Relaxed structures: amorphous Ni65P19N16

A learned potential made each cell by melting and quenching, and DFT then relaxed it at 0 K.

A cell of the glass, with its volume free (N16Ni63P18), relaxed in r2SCAN:
97
Lattice="10.1872 0 0 0 10.1872 0 0 0 10.1872" pbc="T T T"
P 4.401 4.632 0.019
P 0.812 4.394 0.226
P 5.138 8.901 0.252
Ni 9.259 0.074 0.527
N 1.484 7.444 0.626
P 2.68 1.307 0.68
Ni 0.577 2.151 0.721
Ni 6.49 5.679 0.994
Ni 9.938 7.917 1.009
Ni 7.668 3.446 1.064
Ni 9.144 5.402 1.136
P 6.427 1.703 1.246
Ni 2.727 3.572 1.179
N 8.334 8.857 1.401
Ni 2.484 8.742 1.494
Ni 5.181 3.43 1.7
Ni 2.363 6.324 1.729
Ni 4.796 7.404 1.727
Ni 6.65 9.695 1.659
N 9.636 1.179 1.982
N 2.918 0.356 2.066
N 9.555 6.683 2.388
N 8.895 3.854 2.508
Ni 1.106 0.711 2.611
Ni 0.632 4.009 2.588
N 2.338 4.706 2.625
N 6.186 6.501 2.603
Ni 7.763 7.508 2.629
Ni 8.774 9.94 2.834
Ni 8.232 2.046 2.988
Ni 4.349 9.52 3.003
Ni 4.025 5.339 3.069
Ni 5.742 1.414 3.313
P 3.224 7.576 3.348
Ni 3.268 1.657 3.404
Ni 6.368 4.998 3.608
P 4.784 3.352 3.846
Ni 1.186 8.526 3.887
P 10.066 6.773 3.97
P 8.351 4.207 4.085
Ni 5.393 7.295 4.077
P 1.078 2.284 4.156
Ni 2.494 3.899 4.337
Ni 6.665 9.399 4.253
P 8.142 0.704 4.818
Ni 8.134 6.294 4.927
Ni 2.124 6.369 4.913
Ni 9.042 8.606 4.93
P 4.685 0.07 5.013
Ni 0.085 4.836 4.96
Ni 1.833 0.427 5.094
Ni 6.711 3.003 5.062
Ni 9.314 2.558 5.269
Ni 3.309 8.513 5.312
N 0.539 9.36 5.401
Ni 4.753 4.806 5.51
Ni 4.165 2.165 5.589
Ni 9.709 0.37 6.337
Ni 6.449 0.7 6.252
Ni 1.486 2.544 6.299
N 3.274 5.658 6.328
P 7.492 7.816 6.311
Ni 5.473 8.524 6.281
Ni 3.521 0.244 6.945
P 6.314 4.184 6.928
P 3.948 7.096 6.947
Ni 1.399 8.796 6.884
Ni 1.587 5.044 6.954
Ni 9.159 5.615 7.139
P 9.968 3.594 7.182
Ni 6.071 6.289 7.153
Ni 7.867 2.708 7.409
P 3.245 2.336 7.628
Ni 5.445 2.359 7.746
P 0.653 6.847 7.65
Ni 4.085 4.411 7.941
N 6.841 1.247 8.042
N 7.912 8.168 7.966
N 2.422 9.626 8.204
Ni 8.041 10.135 8.178
Ni 9.871 1.757 8.46
N 3.431 7.064 8.533
Ni 6.19 8.479 8.603
Ni 1.565 3.25 8.708
Ni 9.688 8.402 8.664
N 9.701 0.052 8.954
Ni 7.861 6.567 8.987
Ni 1.917 8.077 9.141
Ni 9.209 4.035 9.23
Ni 6.37 4.249 9.16
Ni 1.288 0.202 9.448
Ni 2.362 5.681 9.415
Ni 3.698 10.156 9.403
Ni 4.921 6.64 9.547
Ni 6.039 0.607 9.609
Ni 4.169 2.445 9.765
N 7.829 5.003 10.013

A cell of the glass, with its volume free (N16Ni67P20), relaxed in r2SCAN:
103
Lattice="10.3835 0 0 0 10.3835 0 0 0 10.3835" pbc="T T T"
N 0.315 6.027 0.137
Ni 7.053 5.333 0.346
Ni 5.268 9.481 0.319
P 3.165 10.16 0.271
Ni 8.404 1.673 0.446
P 4.531 3.512 0.516
Ni 10.216 8.002 0.605
P 8.588 3.817 0.724
Ni 1.637 4.707 0.71
Ni 7.647 7.89 0.712
N 2.93 3.257 0.916
N 2.921 6.094 0.962
Ni 3.39 7.892 1.017
P 6.553 0.683 1.142
Ni 4.658 5.538 1.334
P 5.599 7.547 1.307
P 10.304 1.043 1.405
Ni 2.213 1.597 1.414
Ni 9.343 5.83 1.429
Ni 6.399 2.883 1.543
Ni 1.324 9.738 1.575
Ni 3.905 10.055 2.345
Ni 9.883 2.977 2.351
Ni 6.464 9.301 2.603
Ni 3.133 3.793 2.743
Ni 2.15 6.313 2.688
P 0.668 7.969 2.666
Ni 7.944 4.427 2.777
Ni 6.863 6.599 2.776
Ni 8.909 7.956 2.83
N 8.704 6.098 3.125
Ni 7.281 1.147 3.213
P 1.015 4.39 3.246
Ni 4.53 7.272 3.293
P 2.037 0.309 3.38
N 6.914 3.041 3.384
Ni 5.514 4.501 3.514
Ni 10.033 0.456 3.609
Ni 1.276 2.339 3.95
Ni 3.68 1.648 3.988
P 5.353 0.246 4.12
P 8.161 9.548 4.062
N 4.182 3.405 4.217
Ni 0.089 6.173 4.186
P 2.697 7.389 4.506
Ni 3.464 9.425 4.619
Ni 8.399 2.855 4.674
P 6.012 6.412 4.784
Ni 5.761 2.459 4.877
Ni 8.131 6.116 4.88
Ni 10.253 8.507 4.879
Ni 5.849 8.668 4.995
Ni 2.79 4.083 5.148
Ni 1.644 0.48 5.517
Ni 0.286 4.03 5.524
N 1.395 7.366 5.546
P 10.23 1.871 5.586
Ni 4.085 6.228 5.6
Ni 8.557 0.48 5.728
N 9.562 5.454 5.854
N 7.015 3.25 6.022
Ni 8.071 8.472 6.036
Ni 4.195 0.773 6.324
Ni 5.788 4.596 6.335
N 2.902 9.762 6.363
N 1.836 4.445 6.649
Ni 8.243 4.426 6.75
N 9.725 8.203 6.693
Ni 1.346 8.813 6.892
Ni 6.175 6.962 6.974
Ni 4.174 8.586 6.973
Ni 6.388 9.978 6.971
Ni 2.183 6.297 7.068
Ni 2.217 2.58 7.207
N 7.605 0.903 7.309
Ni 9.19 6.525 7.279
Ni 0.087 0.784 7.447
Ni 6.271 2.281 7.365
P 4.342 5.88 7.717
Ni 9.908 3.042 7.88
P 4.197 2.182 8.023
N 0.903 9.859 8.433
Ni 1.429 4.458 8.499
P 7.46 5.663 8.549
Ni 10.04 8.343 8.508
P 8.564 1.438 8.564
Ni 7.672 7.921 8.634
P 5.673 8.838 8.591
Ni 4.175 0.11 8.722
N 1.105 2.627 8.732
Ni 4.991 4.083 8.843
Ni 7.618 3.415 9.091
P 0.998 6.625 9.093
Ni 1.813 0.944 9.3
Ni 9.451 4.982 9.439
Ni 3.14 6.104 9.515
Ni 5.558 6.826 9.458
Ni 1.906 8.723 9.506
Ni 7.401 10.103 9.687
Ni 9.917 10.354 9.847
Ni 5.576 1.87 9.866
N 8.8 8.746 9.914
Ni 0.271 2.792 10.376

A cell of the glass, with its volume free (N16Ni63P18), relaxed in r2SCAN:
97
Lattice="10.2189 0 0 0 10.2189 0 0 0 10.2189" pbc="T T T"
P 6.174 8.516 0.278
P 4.781 1.556 0.462
Ni 6.108 3.315 0.518
Ni 0.132 0.349 0.703
P 1.336 2.178 0.694
Ni 2.858 6.022 0.803
Ni 2.115 8.65 0.77
Ni 8.159 9.337 0.915
Ni 7.932 1.475 1.112
P 10.099 8.413 1.186
P 4.706 4.801 1.349
Ni 2.841 0.842 1.417
P 8.149 3.523 1.556
Ni 6.911 5.31 1.679
N 2.989 7.51 1.945
Ni 5.85 10.144 1.889
Ni 9.688 5.078 2.104
Ni 1.899 3.831 2.253
Ni 4.679 6.852 2.251
Ni 1.22 7.014 2.282
Ni 6.955 7.734 2.288
Ni 9.872 2.208 2.496
N 3.814 3.938 2.492
Ni 4.601 2.173 2.647
Ni 3.565 9.057 2.862
Ni 1.1 9.909 2.916
P 1.734 1.809 3.182
P 8.172 6.187 3.24
Ni 9.38 7.996 3.233
Ni 8.356 0.176 3.287
Ni 7.234 2.395 3.265
P 1.026 5.324 3.628
P 5.592 8.719 3.588
Ni 3.34 5.094 3.899
N 5.622 2.497 4.136
Ni 5.67 0.624 4.31
Ni 3.17 0.966 4.5
P 9.016 1.908 4.533
Ni 0.567 3.352 4.502
Ni 6.105 4.237 4.527
N 8.741 9.077 4.486
N 7.616 5.486 4.63
P 2.273 9.162 4.63
Ni 1.248 7.293 4.719
Ni 6.031 6.892 4.838
N 4.72 5.363 5.048
Ni 8.326 3.804 5.306
Ni 0.123 9.476 5.301
Ni 4.359 8.998 5.394
Ni 7.195 9.33 5.446
N 9.776 1.062 5.758
Ni 1.408 5.167 5.793
Ni 3.799 6.643 5.928
Ni 5.525 2.252 6.038
N 5.947 0.329 6.205
N 2.927 1.676 6.266
N 1.984 6.797 6.311
N 7.097 7.709 6.347
N 0.539 3.677 6.404
Ni 1.037 1.903 6.501
Ni 7.802 5.982 6.456
Ni 2.382 10.117 6.652
Ni 4.92 4.563 6.868
Ni 8.856 8.117 6.883
P 7.19 3.279 7.092
N 4.397 8.233 7.103
P 3.634 2.741 7.33
Ni 9.402 0.307 7.41
Ni 7.102 1.006 7.437
Ni 9.378 4.354 7.508
Ni 5.799 7.088 7.489
P 0.72 8.973 7.488
Ni 0.621 6.74 7.642
Ni 4.924 9.964 7.654
Ni 1.849 3.893 7.827
Ni 2.741 7.782 7.848
N 5.18 5.68 8.449
P 8.798 6.462 8.415
Ni 5.359 2.394 8.582
Ni 6.803 4.857 8.569
Ni 0.292 1.93 9.003
P 2.07 5.773 9.046
Ni 8.036 2.634 9.058
N 9.714 3.571 9.147
Ni 1.813 10.149 9.054
Ni 9.627 8.744 9.21
Ni 3.965 4.566 9.319
P 8.63 0.54 9.417
Ni 3.006 2.158 9.43
N 2.967 8.773 9.373
Ni 6.441 0.374 9.704
Ni 8.702 4.768 10.047
Ni 5.475 6.455 10.108
Ni 0.268 6.584 10.146
Ni 4.299 9.645 10.129
Ni 0.95 4.202 10.179
Ni 7.865 7.067 10.214

A cell of the glass, with its volume free (N16Ni67P20), relaxed in r2SCAN:
103
Lattice="10.4152 0 0 0 10.4152 0 0 0 10.4152" pbc="T T T"
Ni 5.871 3.339 0.036
Ni 4.604 1.142 0.276
N 7.394 4.347 0.282
Ni 8.001 8.26 0.324
Ni 1.361 10.03 0.413
P 10.291 5.81 0.614
P 6.044 10.016 0.686
Ni 8.075 0.416 0.803
Ni 8.304 2.892 0.809
P 9.809 9.457 1.109
Ni 10.285 1.375 1.208
Ni 5.438 7.85 1.202
Ni 2.799 8.388 1.357
Ni 2.535 1.513 1.465
Ni 0.314 3.88 1.512
Ni 8.35 5.251 1.642
P 4.476 2.69 1.799
N 2.537 10.105 1.865
Ni 9.631 7.414 2
Ni 3.485 4.64 2.062
Ni 1.495 6.262 2.08
P 3.795 6.767 2.343
Ni 4.358 10.146 2.255
Ni 6.261 1.405 2.358
P 7.438 7.232 2.356
Ni 7.102 9.349 2.525
P 8.526 1.749 2.639
Ni 5.822 5.842 2.73
P 1.65 4.345 3.233
Ni 9.623 10.373 3.18
Ni 2.01 0.253 3.531
Ni 5.256 3.524 3.639
Ni 10.011 5.116 3.623
Ni 0.025 2.521 3.674
Ni 2.944 2.628 3.705
Ni 8.081 3.551 3.711
P 0.359 7.211 3.837
Ni 2.469 7.955 3.811
N 6.622 4.647 3.979
P 5.742 10.138 3.969
Ni 7.773 6.032 4.232
Ni 8.775 8.297 4.216
N 1.501 1.731 4.429
Ni 3.96 5.815 4.36
Ni 7.633 0.794 4.53
Ni 6.143 7.942 4.469
Ni 1.546 5.643 5.014
Ni 0.555 9.055 4.97
N 2.318 9.464 4.975
N 9.426 10.098 5.004
Ni 4.923 1.45 5.121
Ni 4.2 9.326 5.33
P 3.992 3.594 5.415
P 9.596 3.87 5.433
Ni 5.889 4.871 5.745
Ni 9.726 6.492 5.771
Ni 0.897 2.481 5.952
P 4.614 7.121 5.987
P 7.731 7.327 6.048
N 6.665 1.43 6.067
Ni 7.71 2.988 6.196
Ni 2.521 7.592 6.231
Ni 8.248 9.581 6.3
N 3.967 0.5 6.4
Ni 10.336 0.369 6.736
Ni 3.385 5.18 6.697
N 1.032 6.538 6.726
Ni 2.331 9.954 6.807
Ni 3.315 2.158 6.934
Ni 6.078 8.515 6.918
Ni 0.452 4.739 7.079
P 6.658 0.271 7.266
N 1.435 1.357 7.336
N 6.93 4.238 7.26
Ni 0.337 8.176 7.395
Ni 7.204 6.01 7.794
N 9.549 9.479 7.762
Ni 4.638 10.354 8.033
Ni 5.25 4.123 8.119
Ni 4.714 6.682 8.165
Ni 8.339 8.161 8.191
Ni 0.099 2.363 8.356
Ni 1.855 6.581 8.434
N 9.91 4.144 8.516
N 2.86 9.674 8.702
P 4.633 2.158 8.797
Ni 7.985 3.802 8.866
P 3.257 4.993 8.886
Ni 9.489 5.92 8.969
Ni 2.462 1.165 9.08
Ni 6.547 0.972 9.263
P 8.582 1.673 9.394
N 7.948 6.863 9.361
Ni 5.973 8.778 9.351
Ni 9.735 10.251 9.392
Ni 1.069 4.448 9.539
P 2.327 8.406 9.571
N 5.283 7.174 9.83
Ni 0.278 7.862 10.127
Ni 3.319 3.317 10.262
Ni 6.579 5.943 10.323
P 1.236 2.459 10.379
Ni 3.576 6.598 10.365

A cell of the glass, with its volume free (N16Ni63P18), relaxed in r2SCAN:
97
Lattice="10.2283 0 0 0 10.2283 0 0 0 10.2283" pbc="T T T"
Ni 3.898 3.458 0.137
Ni 1.672 1.973 0.184
N 0.344 0.563 0.288
Ni 8.115 3.13 0.327
N 0.111 4.815 0.417
Ni 5.753 1.279 0.534
P 4.843 6.093 0.538
P 6.336 9.356 0.463
Ni 1.424 9.345 0.679
Ni 4.005 9.648 0.69
Ni 2.826 5.647 0.942
Ni 0.511 6.466 1.29
P 8.718 7.165 1.646
Ni 10.09 3.495 1.697
Ni 3.638 1.635 1.793
Ni 5.184 7.839 1.852
Ni 8.057 9.181 1.858
Ni 0.501 0.927 2.093
Ni 8.259 1.346 2.081
Ni 6.249 3.166 2.12
P 1.889 2.919 2.205
N 8.231 3.125 2.159
Ni 2.622 7.757 2.227
Ni 5.961 5.64 2.393
P 2.535 9.98 2.419
N 5.346 1.583 2.495
Ni 3.633 4.122 2.605
Ni 5.867 10.089 2.627
N 7.639 6.458 2.717
N 9.274 0.01 2.867
Ni 0 8.526 2.92
Ni 8.025 4.641 3.1
P 2.164 5.774 3.098
Ni 0.056 5.463 3.348
Ni 2.284 1.397 3.846
Ni 6.884 7.926 3.798
P 4.282 7.82 3.948
P 5.303 4.374 4.001
Ni 7.841 0.067 4.128
Ni 4.756 2.259 4.097
Ni 0.673 3.233 4.14
N 9.36 4.263 4.342
Ni 2.497 9.042 4.349
N 6.229 9.573 4.359
Ni 10.024 0.943 4.597
Ni 1.282 6.978 4.829
Ni 3.313 5.092 4.912
Ni 5.461 6.311 5.122
P 0.291 9.031 5.067
Ni 4.685 9.825 5.336
N 1.394 2.018 5.401
Ni 8.656 3.028 5.442
N 8.327 1.197 5.512
N 7.149 7.132 5.546
Ni 8.979 7.443 5.516
Ni 9.824 5.15 5.833
Ni 3.118 2.61 5.935
Ni 1.692 0.311 6.033
P 5.093 1.591 6.237
Ni 5.448 3.886 6.174
Ni 3.595 7.563 6.196
Ni 8.66 9.8 6.322
N 7.325 3.774 6.488
N 0.345 6.674 6.508
Ni 7.441 5.606 6.551
Ni 0.848 3.119 6.8
Ni 7.208 1.885 6.916
Ni 1.844 5.643 6.94
P 4.131 5.553 6.942
Ni 1.267 8.297 6.965
Ni 7.09 7.965 7.224
P 4.98 8.853 7.418
Ni 3.655 0.564 7.544
N 1.996 9.856 7.687
Ni 9.413 6.927 7.96
N 10.165 1.975 8.114
Ni 3.123 3.906 8.081
N 1.349 4.283 8.091
Ni 7.546 3.938 8.344
P 8.977 9.086 8.318
Ni 5.143 2.311 8.393
Ni 6.772 10.039 8.557
Ni 0.611 0.19 8.742
P 8.595 1.964 8.672
P 7.228 6.218 8.707
Ni 3.094 8.822 8.742
Ni 3.434 6.448 8.842
Ni 5.342 5.051 8.877
Ni 0.03 3.553 9.272
Ni 1.111 5.669 9.302
Ni 5.44 7.798 9.404
P 3.663 1.298 9.674
Ni 7.907 7.973 9.888
P 6.078 3.399 10.041
Ni 8.722 0.28 10.053
Ni 8.827 5.691 10.117
P 2.046 7.455 10.169

A cell of the glass, with its volume free (N16Ni67P20), relaxed in r2SCAN:
103
Lattice="10.3975 0 0 0 10.3975 0 0 0 10.3975" pbc="T T T"
Ni 3.934 6.648 0.025
Ni 2.994 0.822 0.187
P 8.213 0.743 0.36
Ni 8.31 4.758 0.396
N 6.679 8.159 0.403
Ni 4.876 8.887 0.455
Ni 5.971 0.963 0.641
N 3.048 9.341 0.614
Ni 8.449 7.303 0.7
Ni 0.116 5.946 0.865
Ni 9.854 9.543 1.016
Ni 9.397 2.555 1.108
Ni 4.076 2.958 1.066
N 5.151 5.938 1.129
Ni 1.351 3.586 1.316
Ni 1.847 7.946 1.298
P 2.206 5.685 1.433
Ni 7.253 9.458 1.523
Ni 6.365 7.047 1.89
Ni 0.704 1.032 2.187
P 5.908 2.529 2.21
P 2.654 1.934 2.402
Ni 5.509 4.659 2.391
P 7.991 5.578 2.365
N 9.4 6.494 2.41
Ni 2.795 10.047 2.379
Ni 7.764 1.268 2.457
Ni 3.925 6.644 2.56
P 0.615 9.148 2.9
Ni 8.73 8.238 3.047
Ni 5.402 0.063 3.064
Ni 7.745 3.594 3.136
P 9.599 2.247 3.338
Ni 0.631 5.84 3.27
P 4.097 8.752 3.53
N 5.229 1.897 3.609
Ni 1.217 3.119 3.636
Ni 9.54 0.055 3.916
Ni 3.773 3.112 3.88
P 7.4 10.026 3.872
Ni 2.065 7.928 4.041
Ni 6.253 8.228 4
P 4.532 5.279 4.237
Ni 6.791 5.651 4.352
N 0.964 4.686 4.638
Ni 6.7 1.858 4.74
Ni 9.623 4.031 4.67
Ni 10.184 8.155 4.921
P 8.046 7.403 5
Ni 4.117 7.251 5.215
Ni 4.842 9.714 5.375
Ni 10.237 1.722 5.503
P 7.556 3.858 5.46
Ni 5.299 3.824 5.672
N 2.3 7.199 5.846
Ni 7.874 0.19 5.945
P 3.548 2.364 5.895
Ni 1.781 3.634 5.92
Ni 0.795 6.091 5.87
P 10.031 9.989 6.08
N 4 0.818 6.172
Ni 8.573 5.735 6.252
Ni 6.311 7.228 6.38
Ni 1.537 8.759 6.468
N 4.893 8.372 6.647
Ni 5.681 1.406 6.899
Ni 8.57 8.434 6.883
Ni 8.225 2.43 6.984
Ni 2.997 5.822 7.086
N 4.577 4.709 7.219
P 0.218 2.668 7.351
N 10.012 5.673 7.394
Ni 6.216 9.351 7.518
Ni 0.925 0.474 7.583
Ni 3.355 3.444 7.843
Ni 6.285 4.079 7.817
N 2.379 9.624 7.822
Ni 0.052 7.336 7.898
Ni 3.415 0.737 8.046
Ni 0.951 4.616 8.13
N 6.721 2.291 8.153
Ni 5.149 6.123 8.288
Ni 3.978 8.612 8.332
Ni 8.933 4.421 8.375
N 7.878 9.235 8.374
N 3.417 6.883 8.636
Ni 7.444 0.599 8.694
Ni 9.638 9.563 8.94
Ni 7.13 7.697 9.031
Ni 9.633 1.834 9.139
P 7.205 5.565 9.115
P 5.151 0.023 9.209
Ni 5.074 2.332 9.182
Ni 1.549 2.411 9.241
Ni 1.78 6.619 9.47
Ni 1.738 9.258 9.555
N 3.336 2.726 9.72
Ni 7.478 2.77 9.761
Ni 2.826 4.488 10.02
P 10.303 4.023 10.1
P 10.376 7.783 10.06
P 0.674 0.692 10.322
Ni 5.639 4.622 10.331
